Relaxed structures from a DFT study of an O vacancy holding one H in amorphous In-Ga oxide (In:Ga = 1:1)

They can include metastable forms and reference structures, such as a clean host or a free molecule. Learned potentials proposed many of the starting structures, and made any amorphous part.

A periodic cell (Ga36HIn36O107, charge +1), relaxed in r2SCAN:
180
Lattice="13.2056 0 0 0 13.2056 0 0 0 13.2056" pbc="T T T"
O 12.229 3.299 0.009
Ga 1.811 6.491 0.16
In 10.53 4.637 0.491
In 1.029 3.286 0.624
O 6.367 8.446 0.558
Ga 12.488 8.877 0.641
O 4.425 3.264 0.809
O 7.164 3.333 0.766
Ga 5.847 4.566 0.832
O 9.129 6.402 0.858
O 2.977 7.662 0.967
In 6.566 12.768 1.014
O 9.674 2.548 1.117
Ga 2.436 9.391 1.133
O 1.582 5.168 1.438
O 11.864 11.02 1.389
O 4.56 0.145 1.534
O 1.728 11.889 1.468
In 11.373 1.468 1.599
O 0.702 9.437 1.716
Ga 7.488 9.474 1.652
O 2.165 1.871 1.842
O 9.305 9.229 1.819
O 7.766 11.285 1.771
Ga 4.008 1.887 2.01
O 5.432 5.855 2.044
In 4.887 7.929 2.04
Ga 9.986 7.504 2.08
O 11.754 8.049 2.111
O 3.861 9.957 2.092
O 12.932 2.687 2.431
In 9.809 11.24 2.369
In 8.126 2.543 2.548
O 10.793 5.184 2.465
Ga 0.203 11.489 2.452
O 10.193 0.086 2.656
O 7.012 0.826 2.735
In 3.669 11.883 2.728
O 12.915 0.044 2.938
Ga 0.928 1.423 3.146
O 6.51 8.915 3.103
O 7.221 4.282 3.358
In 2.303 5.796 3.39
Ga 12.946 8.631 3.466
In 12.069 4.14 3.722
O 3.76 7.3 3.682
O 4.513 1.898 3.805
Ga 5.679 5.244 3.788
O 9.309 7.201 3.777
In 9.044 5.146 3.929
O 0.814 7.266 3.921
O 9.656 3.09 3.979
O 0.185 10.467 4.026
O 3.936 4.57 4.068
Ga 5.929 0.723 4.223
O 2.246 12.322 4.184
O 5.011 12.285 4.423
In 11.252 0.046 4.472
O 10.376 11.169 4.516
O 0.83 4.633 4.557
Ga 7.056 8.377 4.739
O 1.643 1.757 4.778
O 6.446 6.63 4.821
O 11.722 8.716 4.934
O 12.008 2.345 5.038
O 11.472 5.561 5.198
Ga 4.134 3.182 5.317
Ga 10.113 7.841 5.327
O 7.548 11.789 5.329
Ga 2.715 0.413 5.469
O 8.606 9.022 5.503
Ga 1.538 11.029 5.452
Ga 10.203 2.439 5.603
In 3.98 8.02 5.564
O 9.665 0.681 5.739
In 0.137 6.418 5.724
Ga 11.978 10.5 5.664
Ga 5.813 11.152 5.689
O 6.769 1.298 5.761
O 5.733 9.286 5.764
O 2.786 9.721 5.834
O 12.529 12.385 5.808
O 5.794 3.855 5.875
O 8.778 5.288 5.943
Ga 9.066 10.767 5.883
In 0.705 3.166 6.077
O 2.243 6.845 6.35
O 3.847 1.528 6.357
Ga 8.045 0.147 6.487
In 6.863 5.651 6.682
O 2.936 3.86 6.772
O 0.329 10.298 6.756
O 2.136 12.402 6.769
O 4.811 6.556 7.031
O 10.401 7.343 7.036
In 10.535 5.178 7.093
O 10.655 10.369 7.086
Ga 6.636 2.724 7.158
O 10.22 3.095 7.265
Ga 3.218 5.622 7.382
O 5.438 11.662 7.439
O 12.995 4.697 7.491
O 13.176 7.616 7.475
In 1.68 8.851 7.497
O 0.47 1.816 7.601
O 8.595 11.779 7.557
In 13.066 13.061 7.689
O 7.409 7.248 7.994
O 7.836 1.32 8.079
Ga 3.454 2.268 8.097
O 7.311 4.221 8.143
In 3.518 11.948 8.296
O 11.037 0.044 8.446
O 5.243 2.622 8.436
In 11.415 8.601 8.37
O 3.606 8.815 8.399
In 5.536 7.965 8.578
Ga 10.264 11.591 8.606
In 9.8 1.78 8.854
In 7.004 11.272 8.912
O 10.113 5.735 9.038
In 0.441 6.18 9.001
In 13.106 3.166 9.139
O 2.529 5.806 9.07
O 3.5 0.628 9.158
Ga 8.763 7.027 9.196
O 0.917 12.355 9.341
O 2.249 2.912 9.38
O 9.644 8.585 9.525
O 11.573 10.524 9.633
O 1.202 9.462 9.658
O 11.05 3.271 9.836
O 6.273 9.556 9.753
In 6.127 1.439 9.86
O 5.387 6.41 9.941
O 12.406 7.519 9.941
In 6.511 4.68 10.039
Ga 0.127 10.892 10.111
O 8.934 11.461 10.09
O 3.708 11.156 10.205
O 6.334 12.673 10.241
In 1.815 0.99 10.443
In 3.102 9.203 10.381
O 13.074 1.548 10.479
O 0.492 4.707 10.474
Ga 2.4 4.453 10.56
Ga 10.128 4.857 10.631
O 7.279 2.9 10.715
O 8.24 5.977 10.744
O 9.679 1.085 10.925
O 4.371 4.199 10.988
In 9.843 9.737 11.229
Ga 4.489 6.336 11.543
In 4.571 12.548 11.507
Ga 8.954 12.701 11.515
In 11.479 2.113 11.647
O 4.97 1.379 11.697
Ga 12.118 7.243 11.674
O 4.368 8.287 11.678
O 2.69 5.953 11.856
In 6.102 9.553 11.884
O 9.694 3.707 12.006
O 11.059 5.827 11.953
O 8.112 8.919 12
O 0.063 11.257 12.023
O 2.555 13.051 12.042
O 2.19 2.931 12.092
Ga 4.048 2.848 12.217
O 11.377 8.838 12.391
In 8.221 2.363 12.479
O 10.06 11.509 12.454
O 5.984 5.738 12.572
In 7.781 6.944 12.607
O 7.837 0.312 12.747
H 2.412 10.166 12.777
O 5.607 11.347 12.841
O 0.298 7.465 12.92
Ga 1.661 11.755 12.856
Ga 11.755 11.925 12.945
O 11.939 0.509 13.064

A periodic cell (Ga36HIn36O107, charge +1), relaxed in HSE06:
180
Lattice="13.2056 0 0 0 13.2056 0 0 0 13.2056" pbc="T T T"
O 12.238 3.309 0.008
Ga 1.84 6.488 0.169
In 10.541 4.635 0.49
In 1.027 3.308 0.634
O 6.362 8.478 0.56
Ga 12.508 8.791 0.628
O 4.462 3.24 0.803
O 7.193 3.383 0.757
Ga 5.843 4.58 0.828
O 9.152 6.425 0.847
O 2.984 7.694 0.946
In 6.57 12.78 0.995
O 9.668 2.543 1.125
Ga 2.427 9.414 1.138
O 11.842 11.062 1.42
O 4.565 0.14 1.544
O 1.609 5.178 1.456
O 1.718 11.866 1.467
In 11.358 1.468 1.607
O 0.684 9.417 1.691
Ga 7.475 9.496 1.662
O 9.29 9.252 1.843
O 7.766 11.305 1.766
O 2.164 1.893 1.854
Ga 4.009 1.885 2.011
O 5.412 5.863 2.041
In 4.878 7.937 2.038
Ga 9.968 7.532 2.084
O 11.745 8.038 2.113
O 3.853 9.97 2.093
O 12.915 2.685 2.426
In 9.804 11.254 2.392
In 8.114 2.575 2.543
O 10.782 5.134 2.47
Ga 0.187 11.499 2.457
O 10.208 0.089 2.676
O 7.005 0.86 2.707
In 3.681 11.885 2.736
O 12.925 0.049 2.96
Ga 0.918 1.44 3.145
O 6.512 8.895 3.098
O 7.222 4.314 3.347
In 2.302 5.795 3.417
Ga 12.94 8.629 3.467
In 12.074 4.139 3.728
O 3.747 7.309 3.679
O 4.522 1.907 3.801
Ga 5.678 5.263 3.782
O 9.335 7.185 3.782
In 9.045 5.143 3.943
O 0.789 7.25 3.932
O 9.605 3.089 4.005
O 0.204 10.46 4.013
O 3.946 4.584 4.093
Ga 5.938 0.73 4.209
O 2.276 12.31 4.197
O 5.056 12.274 4.385
In 11.255 0.042 4.481
O 10.376 11.172 4.52
O 0.83 4.62 4.562
Ga 7.045 8.374 4.742
O 1.607 1.747 4.789
O 6.435 6.631 4.834
O 11.707 8.735 4.919
O 11.995 2.354 5.029
O 11.487 5.526 5.226
Ga 4.152 3.182 5.326
Ga 10.111 7.855 5.33
O 7.574 11.783 5.329
Ga 1.554 11.01 5.447
Ga 2.68 0.416 5.482
O 8.6 9.018 5.497
Ga 10.198 2.439 5.603
In 3.978 8.01 5.564
O 9.681 0.68 5.747
In 0.141 6.399 5.738
O 5.721 9.292 5.733
Ga 11.981 10.496 5.671
Ga 5.839 11.151 5.66
O 6.769 1.275 5.761
O 2.783 9.693 5.843
O 12.515 12.378 5.818
O 5.812 3.837 5.887
O 8.762 5.312 5.947
Ga 9.075 10.759 5.887
In 0.685 3.162 6.085
O 3.825 1.528 6.345
O 2.248 6.826 6.344
Ga 8.058 0.146 6.486
In 6.851 5.648 6.695
O 0.336 10.284 6.734
O 2.962 3.855 6.787
O 2.148 12.378 6.768
O 4.812 6.564 7.035
O 10.426 7.34 7.027
In 10.502 5.183 7.092
O 10.651 10.36 7.088
Ga 6.64 2.709 7.17
O 10.216 3.104 7.26
Ga 3.225 5.619 7.383
O 5.467 11.646 7.411
O 13.041 4.688 7.498
O 13.191 7.61 7.474
In 1.678 8.851 7.498
O 0.438 1.82 7.608
O 8.59 11.771 7.562
In 13.031 13.072 7.684
O 7.398 7.239 8.017
O 7.866 1.337 8.067
Ga 3.453 2.273 8.095
O 7.268 4.227 8.162
In 3.58 11.97 8.246
O 11.02 0.031 8.446
O 5.249 2.561 8.432
In 11.412 8.577 8.381
O 3.595 8.78 8.405
In 5.529 7.957 8.596
Ga 10.253 11.577 8.61
In 9.824 1.778 8.844
In 7.006 11.273 8.912
O 10.073 5.712 9.036
In 0.474 6.173 8.986
O 3.447 0.619 9.113
O 2.543 5.793 9.071
In 13.13 3.174 9.157
Ga 8.743 7.016 9.226
O 0.832 12.369 9.341
O 2.255 2.898 9.399
O 9.66 8.553 9.55
O 11.559 10.501 9.627
O 1.203 9.479 9.662
O 6.265 9.568 9.748
O 11.065 3.263 9.834
In 6.144 1.459 9.89
O 12.421 7.49 9.924
O 5.394 6.412 9.952
In 6.511 4.69 10.061
Ga 0.104 10.886 10.114
O 8.927 11.46 10.096
O 3.696 11.181 10.152
O 6.284 12.686 10.181
In 1.79 0.934 10.389
In 3.107 9.239 10.36
O 13.094 1.581 10.509
O 0.507 4.721 10.465
Ga 2.41 4.446 10.577
Ga 10.147 4.837 10.627
O 7.268 2.915 10.752
O 8.228 5.976 10.768
O 9.698 1.088 10.914
O 4.389 4.195 10.99
In 9.843 9.725 11.236
Ga 4.494 6.369 11.546
In 4.558 12.544 11.475
Ga 8.985 12.71 11.513
O 4.369 8.319 11.648
O 4.936 1.369 11.674
In 11.488 2.116 11.655
Ga 12.124 7.217 11.651
O 11.061 5.813 11.944
O 2.714 5.96 11.863
In 6.107 9.559 11.88
O 9.716 3.695 12.009
O 8.107 8.91 11.99
O 0.052 11.275 12.024
O 2.54 13.036 12.007
O 2.2 2.999 12.127
Ga 4.046 2.85 12.215
O 11.399 8.817 12.378
O 10.075 11.499 12.432
In 8.234 2.374 12.495
O 5.976 5.776 12.59
In 7.785 6.95 12.619
O 7.838 0.324 12.722
H 2.417 10.178 12.764
O 5.623 11.37 12.798
O 0.294 7.404 12.915
Ga 1.649 11.761 12.856
Ga 11.753 11.923 12.966
O 11.899 0.513 13.074

A periodic cell (Ga36HIn36O107, net moment 0.9 μB), relaxed in r2SCAN:
180
Lattice="13.2056 0 0 0 13.2056 0 0 0 13.2056" pbc="T T T"
O 12.201 3.322 0.008
Ga 1.73 6.472 0.227
In 10.47 4.652 0.418
In 1.006 3.243 0.592
O 6.359 8.444 0.565
Ga 12.453 8.958 0.647
O 4.345 3.307 0.824
O 7.063 3.305 0.76
O 9.102 6.401 0.816
Ga 5.793 4.59 0.851
O 2.947 7.602 1.018
In 6.562 12.784 1.022
O 9.621 2.627 1.1
Ga 2.439 9.356 1.127
O 11.904 10.988 1.366
O 4.543 0.161 1.535
O 1.744 11.847 1.465
O 1.356 5.174 1.57
Ga 7.483 9.479 1.647
In 11.322 1.59 1.684
O 0.717 9.376 1.737
O 2.131 1.87 1.839
O 9.295 9.218 1.812
O 7.762 11.288 1.763
Ga 3.977 1.894 2.016
O 3.883 9.956 2.034
O 5.391 5.858 2.097
Ga 9.978 7.482 2.051
In 4.891 7.939 2.061
O 11.731 8.084 2.095
O 10.885 5.324 2.33
In 9.808 11.236 2.351
In 8.067 2.584 2.544
O 12.919 2.811 2.484
Ga 0.223 11.502 2.469
O 10.209 0.069 2.629
O 6.999 0.838 2.74
In 3.666 11.874 2.721
O 12.924 0.056 2.901
O 6.52 8.922 3.111
Ga 0.873 1.476 3.151
In 12.651 4.862 3.222
O 7.385 4.417 3.31
Ga 12.959 8.602 3.439
In 2.448 5.827 3.478
O 3.688 7.463 3.707
O 4.511 1.936 3.802
Ga 5.818 5.23 3.819
O 0.592 7.005 3.794
O 9.368 7.161 3.771
O 9.625 2.991 3.927
In 9.328 5.072 3.957
O 0.231 10.429 4.014
O 4.045 4.619 4.113
Ga 5.905 0.732 4.22
O 2.255 12.322 4.193
O 5.019 12.278 4.401
O 10.382 11.13 4.497
In 11.259 13.203 4.466
O 1.017 4.6 4.63
Ga 7.072 8.397 4.747
O 1.604 1.776 4.777
O 6.406 6.68 4.863
O 11.761 8.701 4.919
O 11.961 1.993 5.025
O 11.589 5.358 5.077
Ga 10.128 7.86 5.307
O 7.552 11.77 5.322
Ga 4.18 3.219 5.359
Ga 2.68 0.451 5.465
Ga 10.214 2.368 5.527
O 8.63 9.012 5.509
Ga 1.543 11.038 5.464
In 4.04 8.047 5.623
O 9.632 0.619 5.731
Ga 11.998 10.465 5.665
Ga 5.812 11.173 5.692
O 6.732 1.269 5.775
O 5.909 3.854 5.814
In 0.166 6.346 5.816
O 5.77 9.312 5.788
O 12.563 12.314 5.783
In 0.337 3.061 5.927
O 8.847 5.33 5.929
O 2.812 9.743 5.86
Ga 9.076 10.771 5.877
O 3.842 1.54 6.346
O 2.276 6.836 6.318
Ga 8.027 0.131 6.481
In 6.926 5.665 6.674
O 0.344 10.266 6.765
O 2.107 12.436 6.774
O 3.127 3.903 6.854
O 10.542 7.297 6.968
In 10.598 5.14 7.064
O 4.846 6.576 7.07
O 10.661 10.346 7.077
Ga 6.675 2.726 7.155
O 10.271 3.06 7.188
Ga 3.253 5.653 7.425
O 5.441 11.692 7.44
O 12.942 4.711 7.473
O 0.02 7.605 7.505
In 1.706 8.863 7.52
O 0.441 1.832 7.572
O 8.595 11.76 7.558
In 13.08 13.055 7.653
O 7.432 7.262 7.996
O 7.847 1.328 8.068
Ga 3.461 2.336 8.077
O 7.342 4.235 8.14
In 3.518 11.999 8.287
O 11.056 0.024 8.421
O 5.269 2.646 8.424
In 11.428 8.596 8.365
O 3.618 8.79 8.416
In 5.559 7.962 8.608
Ga 10.266 11.582 8.597
In 9.83 1.763 8.804
In 6.998 11.274 8.918
O 10.098 5.727 8.998
In 0.435 6.183 9.042
In 13.132 3.152 9.132
O 2.521 5.834 9.106
O 3.524 0.675 9.159
Ga 8.762 7.018 9.216
O 0.921 12.375 9.335
O 2.229 2.923 9.376
O 9.654 8.576 9.515
O 11.573 10.524 9.627
O 1.202 9.486 9.675
O 11.064 3.262 9.798
O 6.261 9.564 9.772
In 6.099 1.435 9.85
In 6.483 4.678 10.016
O 5.367 6.417 9.976
O 12.399 7.532 9.956
Ga 0.121 10.917 10.111
O 8.936 11.46 10.09
O 3.719 11.182 10.19
O 6.348 12.679 10.259
In 1.823 0.988 10.441
In 3.109 9.232 10.384
O 13.081 1.554 10.504
O 0.479 4.696 10.486
Ga 2.387 4.445 10.579
Ga 10.134 4.832 10.576
O 7.229 2.907 10.722
O 8.214 5.972 10.735
O 9.68 1.079 10.888
O 4.347 4.201 10.986
In 9.834 9.753 11.221
In 4.575 12.552 11.523
Ga 8.95 12.714 11.51
In 11.458 2.105 11.647
Ga 4.446 6.341 11.575
O 4.967 1.384 11.716
Ga 12.088 7.259 11.689
O 4.332 8.289 11.711
O 9.67 3.686 11.943
O 11.038 5.823 11.899
In 6.085 9.561 11.9
O 2.662 5.887 11.96
O 8.101 8.93 11.993
O 0.041 11.302 12.024
O 2.553 13.039 12.045
O 2.182 2.907 12.082
Ga 4.044 2.851 12.227
O 11.35 8.849 12.391
In 8.177 2.378 12.478
O 10.068 11.532 12.457
O 5.94 5.758 12.603
In 7.746 6.952 12.587
O 7.84 0.325 12.752
H 2.369 10.13 12.773
O 0.256 7.472 12.94
O 5.6 11.353 12.86
Ga 1.654 11.742 12.854
Ga 11.747 11.993 12.973
O 11.892 0.574 13.138

A periodic cell (Ga36HIn36O107, net moment 1 μB), relaxed in HSE06:
180
Lattice="13.2056 0 0 0 13.2056 0 0 0 13.2056" pbc="T T T"
O 12.216 3.318 0.008
Ga 1.762 6.486 0.225
In 10.493 4.654 0.422
In 1.014 3.275 0.603
O 6.354 8.474 0.565
Ga 12.464 8.913 0.644
O 7.11 3.364 0.746
O 4.396 3.276 0.814
Ga 5.796 4.602 0.838
O 9.128 6.424 0.807
O 2.963 7.647 0.988
In 6.569 12.793 1.001
O 9.632 2.622 1.112
Ga 2.432 9.388 1.139
O 11.893 10.996 1.382
O 4.552 0.155 1.544
O 1.738 11.826 1.465
O 1.414 5.187 1.56
In 11.323 1.577 1.674
O 0.708 9.363 1.732
Ga 7.474 9.497 1.657
O 2.137 1.895 1.848
O 9.283 9.236 1.839
O 7.761 11.304 1.761
Ga 3.985 1.891 2.017
O 5.376 5.865 2.083
Ga 9.967 7.504 2.06
In 4.881 7.945 2.054
O 11.727 8.073 2.096
O 3.876 9.968 2.053
O 10.866 5.279 2.349
In 9.801 11.244 2.378
In 8.061 2.61 2.533
O 12.908 2.801 2.477
Ga 0.212 11.499 2.471
O 10.233 0.064 2.639
O 6.995 0.869 2.711
In 3.679 11.88 2.73
O 12.936 0.052 2.909
Ga 0.872 1.48 3.141
O 6.524 8.893 3.103
O 7.353 4.426 3.301
In 12.587 4.802 3.284
Ga 12.952 8.594 3.448
In 2.425 5.811 3.491
O 3.693 7.43 3.702
O 4.523 1.94 3.798
Ga 5.792 5.255 3.805
O 0.588 7.006 3.824
O 9.389 7.153 3.779
O 9.566 3.018 3.957
In 9.266 5.084 3.968
O 0.24 10.425 4.009
O 4.041 4.62 4.128
Ga 5.916 0.737 4.207
O 2.283 12.31 4.206
O 5.06 12.269 4.367
In 11.262 0.008 4.474
O 10.378 11.14 4.504
O 0.994 4.577 4.627
O 1.555 1.755 4.788
Ga 7.059 8.39 4.75
O 6.423 6.666 4.868
O 11.739 8.722 4.908
O 11.931 2.018 5.006
O 11.597 5.354 5.118
Ga 10.128 7.864 5.318
O 7.574 11.761 5.322
Ga 4.202 3.217 5.369
Ga 2.645 0.451 5.477
Ga 10.19 2.376 5.529
O 8.622 9.004 5.507
Ga 1.55 11.021 5.459
In 4.021 8.038 5.612
O 9.635 0.625 5.727
O 5.748 9.313 5.748
Ga 11.994 10.467 5.67
Ga 5.835 11.169 5.662
O 6.728 1.243 5.779
O 5.926 3.834 5.829
In 0.179 6.33 5.829
O 12.544 12.317 5.792
In 0.302 3.047 5.936
O 8.837 5.341 5.945
O 2.796 9.713 5.864
Ga 9.082 10.76 5.88
O 3.813 1.543 6.332
O 2.278 6.812 6.314
Ga 8.037 0.128 6.48
In 6.916 5.659 6.688
O 0.344 10.262 6.75
O 2.114 12.412 6.774
O 3.177 3.905 6.877
O 10.555 7.294 6.973
In 10.583 5.144 7.072
O 4.846 6.598 7.061
O 10.655 10.338 7.081
Ga 6.674 2.711 7.17
O 10.271 3.067 7.188
Ga 3.268 5.656 7.429
O 5.464 11.669 7.413
O 12.961 4.705 7.482
O 0.032 7.602 7.504
In 1.697 8.87 7.526
O 0.398 1.829 7.577
O 8.588 11.753 7.562
In 13.053 13.054 7.652
O 7.42 7.251 8.018
O 7.883 1.345 8.056
Ga 3.465 2.332 8.08
O 7.284 4.241 8.164
In 3.573 12.015 8.239
O 11.041 0.01 8.418
O 5.277 2.56 8.42
In 11.423 8.576 8.377
O 3.603 8.767 8.42
In 5.55 7.959 8.619
Ga 10.256 11.569 8.6
In 9.859 1.76 8.795
In 7 11.274 8.914
O 10.058 5.699 9.004
In 0.46 6.179 9.03
O 3.459 0.659 9.114
In 13.16 3.158 9.146
O 2.528 5.825 9.102
Ga 8.746 7.008 9.242
O 0.842 12.38 9.339
O 2.236 2.913 9.389
O 9.666 8.549 9.538
O 11.56 10.503 9.623
O 1.202 9.495 9.682
O 11.088 3.253 9.798
O 6.256 9.574 9.763
In 6.143 1.458 9.886
O 12.408 7.505 9.943
O 5.358 6.418 9.974
In 6.495 4.703 10.051
Ga 0.099 10.906 10.117
O 3.706 11.203 10.14
O 8.931 11.462 10.095
O 6.305 12.689 10.2
In 1.802 0.938 10.397
In 3.114 9.264 10.365
O 13.103 1.58 10.526
O 0.496 4.707 10.474
Ga 2.4 4.444 10.588
Ga 10.184 4.814 10.577
O 7.229 2.932 10.763
O 8.195 5.993 10.762
O 9.705 1.085 10.879
O 4.36 4.199 10.989
In 9.831 9.744 11.226
In 4.565 12.55 11.484
Ga 8.982 12.723 11.507
Ga 4.449 6.377 11.572
O 4.938 1.375 11.682
In 11.477 2.102 11.652
Ga 12.103 7.252 11.677
O 4.341 8.324 11.677
O 11.06 5.814 11.9
O 2.68 5.914 11.948
In 6.092 9.571 11.894
O 9.7 3.684 11.95
O 8.097 8.932 11.99
O 0.037 11.308 12.028
O 2.543 13.027 12.015
O 2.191 2.966 12.113
Ga 4.044 2.851 12.22
O 11.367 8.842 12.381
O 10.08 11.525 12.436
In 8.206 2.392 12.492
O 5.935 5.794 12.61
In 7.75 6.966 12.604
O 7.842 0.34 12.724
H 2.373 10.143 12.765
O 5.614 11.378 12.816
O 0.261 7.451 12.939
Ga 1.647 11.75 12.855
Ga 11.747 11.98 12.987
O 11.868 0.564 13.137

A periodic cell (Ga36HIn36O107, charge -1), relaxed in r2SCAN:
180
Lattice="13.2056 0 0 0 13.2056 0 0 0 13.2056" pbc="T T T"
O 12.167 3.276 0.009
Ga 1.835 6.391 0.189
In 10.461 4.601 0.475
In 0.975 3.25 0.625
O 6.406 8.445 0.592
O 7.138 3.372 0.723
Ga 12.531 8.717 0.663
Ga 5.805 4.593 0.823
O 9.081 6.354 0.847
O 4.39 3.29 0.862
Ga 2.361 9.259 1.014
O 9.635 2.557 1.12
In 6.72 12.748 1.12
O 2.903 7.473 1.226
O 1.781 11.728 1.339
O 4.585 0.103 1.443
O 11.889 11.019 1.389
O 1.55 5.087 1.477
In 11.338 1.47 1.571
Ga 7.528 9.446 1.71
O 2.154 1.827 1.813
O 9.342 9.156 1.78
O 0.646 9.344 1.829
O 7.864 11.246 1.903
Ga 3.996 1.837 1.984
O 5.439 5.905 2.018
O 3.8 9.864 1.997
Ga 9.997 7.413 2.074
In 4.875 7.967 2.076
O 11.754 7.954 2.145
O 12.906 2.672 2.421
O 10.746 5.18 2.45
In 9.909 11.165 2.376
Ga 0.269 11.438 2.401
In 8.082 2.605 2.526
O 10.204 0.059 2.626
In 3.679 11.804 2.63
O 7.015 0.864 2.74
O 12.953 0 2.885
Ga 0.915 1.405 3.117
O 6.519 8.92 3.149
O 7.15 4.309 3.341
In 2.352 5.84 3.359
Ga 12.991 8.63 3.462
In 12.08 4.199 3.694
O 4.482 1.828 3.783
Ga 5.627 5.348 3.78
O 3.952 7.203 3.818
O 9.321 7.182 3.781
O 9.58 3.11 3.987
O 3.949 4.531 4.038
In 8.958 5.154 3.967
O 0.898 7.299 3.951
O 0.226 10.509 4.051
O 2.323 12.33 4.129
Ga 5.914 0.683 4.214
O 5.103 12.189 4.291
In 11.245 0.048 4.428
O 0.836 4.653 4.537
O 10.413 11.144 4.509
O 1.607 1.774 4.747
O 6.591 6.585 4.828
Ga 7.068 8.367 4.786
O 11.767 8.725 4.924
O 11.982 2.408 4.992
O 11.506 5.638 5.178
Ga 4.174 3.171 5.302
Ga 10.176 7.808 5.309
O 7.622 11.761 5.286
Ga 2.703 0.45 5.418
O 8.648 8.992 5.505
Ga 1.547 11.087 5.451
Ga 10.184 2.449 5.583
Ga 12.001 10.524 5.647
O 9.668 0.684 5.706
O 6.753 1.252 5.736
In 0.193 6.447 5.738
In 3.948 8.046 5.674
Ga 5.874 11.151 5.66
O 5.75 9.281 5.804
O 12.503 12.429 5.778
O 5.824 3.81 5.903
O 2.763 9.75 5.867
Ga 9.099 10.736 5.894
In 0.678 3.186 6.047
O 8.822 5.26 5.991
O 3.849 1.536 6.325
O 2.267 6.792 6.353
Ga 8.048 0.116 6.456
In 6.89 5.611 6.712
O 2.069 12.502 6.722
O 2.94 3.849 6.753
O 0.316 10.388 6.784
O 4.862 6.5 7.018
O 10.45 7.344 7.031
In 10.609 5.178 7.098
O 10.674 10.371 7.081
Ga 6.651 2.675 7.195
O 10.259 3.09 7.251
Ga 3.255 5.604 7.384
O 5.54 11.801 7.355
O 12.981 4.758 7.488
O 0.025 7.68 7.48
O 0.392 1.87 7.583
In 1.677 8.994 7.597
O 8.591 11.752 7.566
In 13.073 13.08 7.65
O 7.848 1.291 8.019
O 7.416 7.26 8.007
Ga 3.411 2.311 8.054
O 7.32 4.192 8.178
In 3.521 11.929 8.316
O 11.025 0.035 8.433
O 5.208 2.654 8.42
O 3.584 8.582 8.412
In 11.428 8.606 8.373
In 5.543 7.928 8.614
Ga 10.24 11.591 8.611
In 9.778 1.768 8.824
In 6.934 11.358 8.937
O 10.108 5.736 9.029
In 0.527 6.245 8.993
In 13.076 3.231 9.141
O 2.57 5.742 9.072
O 3.52 0.688 9.154
Ga 8.756 7.003 9.214
O 2.189 2.924 9.355
O 0.841 12.428 9.366
O 9.651 8.562 9.527
O 1.262 9.541 9.677
O 11.543 10.523 9.65
O 11.001 3.282 9.822
O 6.035 9.678 9.764
In 5.795 1.388 9.92
O 5.385 6.365 9.947
O 12.432 7.528 9.945
In 6.418 4.582 10.049
Ga 0.119 10.907 10.107
O 8.864 11.469 10.113
In 3.338 9.7 10.204
O 5.994 12.608 10.285
In 1.774 1.009 10.394
O 13.05 1.631 10.48
O 0.489 4.778 10.47
O 7.188 2.762 10.644
Ga 2.41 4.45 10.571
Ga 10.056 4.834 10.612
O 8.213 5.917 10.735
O 9.675 1.061 10.89
O 4.369 4.057 10.919
In 9.867 9.694 11.24
Ga 4.479 6.52 11.53
Ga 9.018 12.683 11.545
In 11.429 2.107 11.626
O 4.367 8.387 11.602
Ga 12.126 7.156 11.659
O 3.239 11.002 11.849
O 5.009 1.417 11.909
O 10.991 5.798 11.933
O 2.761 5.935 11.887
O 8.083 8.854 11.891
In 6.096 9.576 11.942
O 9.621 3.669 11.983
O 0.107 11.312 11.989
In 4.532 12.625 11.956
O 2.156 3.091 12.11
O 2.437 0.243 12.184
Ga 3.986 2.873 12.277
In 8.129 2.34 12.425
O 11.426 8.778 12.4
O 10.118 11.457 12.432
O 5.924 5.754 12.549
In 7.748 6.915 12.592
Ga 1.785 11.818 12.683
O 7.922 0.294 12.791
H 1.855 9.431 12.773
Ga 11.816 11.902 12.941
O 11.859 0.5 13.037
O 0.24 7.252 12.985
O 5.875 11.371 12.958
